Relaxed structures from a DFT study of O at the coincidence interface of Ru(0001) with Ti(0001)

They can include metastable forms and reference structures, such as a clean host or a free molecule. Learned potentials proposed many of the starting structures, and made any amorphous part.

A slab (ORu96Ti52, net moment 14.4 μB), relaxed in r2SCAN with the first 29 atoms held:
149
Lattice="10.8168 0 0 -5.4084 9.3676 0 0 0 32.56" pbc="T T F"
Ti 4.628 0.299 13.322
Ti 7.493 0.902 13.322
Ti -0.381 1.521 13.312
Ti 2.62 2.539 13.312
Ti 5.489 3.175 13.334
Ti 8.312 3.745 13.309
Ti 0.238 4.629 13.312
Ti 3.227 5.357 13.309
Ti 6.235 6.019 13.253
Ti -1.747 6.795 13.334
Ti 1.174 7.487 13.322
Ti 4.145 8.086 13.334
Ti -3.652 8.955 13.309
Ru 4.827 2.066 15.428
Ru 7.557 2.175 15.438
Ru 6.242 4.485 15.444
Ru -3.258 6.792 15.444
Ru -0.456 6.776 15.428
Ru 2.244 6.795 15.438
Ru 4.903 6.78 15.444
Ru -1.915 9.086 15.438
Ru 3.516 9.214 15.428
Ru 2.104 2.04 15.521
Ru -0.555 2.217 15.521
Ru 0.929 4.432 15.521
Ru 3.573 4.399 15.46
Ru -1.849 4.524 15.46
Ru -4.655 9.133 15.46
Ru 0.826 9.141 15.472
Ti -0.007 0.019 6.501
Ti 2.909 0.749 6.517
Ti 5.824 1.453 6.517
Ti 8.737 2.166 6.517
Ti 0.824 2.897 6.513
Ti 3.731 3.616 6.5
Ti 6.651 4.338 6.5
Ti -1.253 5.056 6.5
Ti 1.642 5.777 6.518
Ti 4.566 6.497 6.5
Ti -3.337 7.224 6.501
Ti -0.426 7.949 6.517
Ti 2.482 8.657 6.517
Ti 4.566 0.257 8.683
Ti 7.484 0.978 8.683
Ti -0.409 1.693 8.684
Ti 2.484 2.432 8.684
Ti 5.394 3.142 8.663
Ti 8.311 3.855 8.663
Ti 0.398 4.566 8.684
Ti 3.319 5.302 8.664
Ti 6.233 6.02 8.661
Ti -1.672 6.732 8.663
Ti 1.24 7.458 8.683
Ti 4.16 8.184 8.663
Ti -3.748 8.903 8.664
Ti 2.897 0.755 11.046
Ti 8.752 2.174 11.045
Ti 3.789 3.635 11.024
Ti 6.678 4.322 11.013
Ti -1.297 5.095 11.025
Ti 1.643 5.761 11.046
Ti 4.542 6.482 11.014
Ti -3.336 7.252 11.014
Ti 5.39 9.328 11.025
Ti 5.826 1.468 11.055
Ti 0.825 2.895 11.071
Ti -0.439 7.943 11.056
Ti 2.495 8.646 11.055
Ru 2.173 0.527 17.63
Ru 4.87 0.538 17.593
Ru 7.577 0.568 17.603
Ru 10.275 0.572 17.621
Ru 3.522 2.877 17.626
Ru 6.209 2.894 17.604
Ru 8.919 2.915 17.636
Ru -0.505 5.241 17.626
Ru 2.204 5.249 17.629
Ru 4.882 5.236 17.609
Ru 7.588 5.24 17.605
Ru -1.865 7.561 17.598
Ru 0.845 7.58 17.597
Ru 3.538 7.603 17.6
Ru 6.231 7.581 17.609
Ru 0.824 2.897 17.65
Ru -0.536 2.121 19.732
Ru 2.18 2.106 19.728
Ru 4.879 2.109 19.713
Ru 7.574 2.121 19.702
Ru -1.876 4.469 19.723
Ru 0.833 4.465 19.73
Ru 3.54 4.452 19.723
Ru 6.23 4.459 19.718
Ru -3.231 6.8 19.715
Ru -0.517 6.803 19.71
Ru 2.186 6.807 19.717
Ru 4.878 6.798 19.716
Ru -4.592 9.135 19.719
Ru -1.878 9.128 19.713
Ru 0.825 9.136 19.715
Ru 3.521 9.141 19.713
Ru 4.877 0.551 21.847
Ru 2.175 0.551 21.865
Ru 7.583 0.559 21.858
Ru 10.289 0.555 21.855
Ru 0.822 2.896 21.871
Ru 3.529 2.895 21.877
Ru 6.229 2.899 21.865
Ru 8.933 2.9 21.866
Ru -0.529 5.237 21.877
Ru 2.179 5.239 21.876
Ru 4.882 5.238 21.878
Ru 7.583 5.24 21.855
Ru -1.881 7.577 21.865
Ru 0.827 7.584 21.87
Ru 3.53 7.585 21.877
Ru 6.233 7.58 21.865
Ru 7.582 2.115 23.95
Ru -0.539 2.125 24.026
Ru 2.175 2.114 24.011
Ru 4.889 2.123 24.023
Ru -1.876 4.447 24.027
Ru 6.228 4.445 24.028
Ru 0.823 4.458 24.013
Ru 3.529 4.455 24.015
Ru -3.233 6.809 24.008
Ru -0.528 6.8 24.007
Ru 2.176 6.801 24.011
Ru 4.879 6.799 24.012
Ru -4.578 9.136 24.008
Ru -1.888 9.135 24.005
Ru 0.836 9.145 24.024
Ru 3.513 9.145 24.023
Ru 4.828 0.523 26.041
Ru 10.339 0.525 26.042
Ru 7.584 5.3 26.043
Ru 7.583 0.449 26.121
Ru 2.176 0.552 26.056
Ru 0.793 2.902 26.061
Ru 3.559 2.901 26.062
Ru 6.146 2.946 26.121
Ru 9.026 2.95 26.12
Ru -0.539 5.209 26.064
Ru 2.175 5.238 26.051
Ru 4.891 5.207 26.064
Ru -1.882 7.583 26.057
Ru 0.843 7.606 26.061
Ru 3.506 7.604 26.064
Ru 6.232 7.581 26.056
O 7.587 2.114 27.204
